Relaxed crystal structures

YCo3 (Cmcm), relaxed in r2SCAN:
{"group": "Cmcm", "cell": {"a": 4.889, "b": 8.975, "c": 16.074}, "sites": [["Y", "4c", 0, 0.3559, 0.25], ["Y", "8f", 0, 0.3371, 0.0384], ["Co", "4a", 0, 0, 0], ["Co", "4c", 0, 0.0258, 0.25], ["Co", "4c", 0, 0.6884, 0.25], ["Co", "8f", 0, 0.1566, 0.629], ["Co", "16h", 0.2466, 0.0927, 0.1274]]}

MoCo (R-3m), relaxed in r2SCAN:
{"group": "R-3m", "cell": {"a": 4.778, "c": 51.274}, "sites": [["Mo", "3a", 0, 0, 0], ["Mo", "6c", 0, 0, 0.0834], ["Mo", "6c", 0, 0, 0.1739], ["Mo", "6c", 0, 0, 0.2259], ["Mo", "6c", 0, 0, 0.2733], ["Mo", "6c", 0, 0, 0.3259], ["Mo", "6c", 0, 0, 0.4177], ["Co", "3b", 0, 0, 0.5], ["Co", "18h", 0.1639, 0.8361, 0.627], ["Co", "18h", 0.165, 0.835, 0.1291]]}
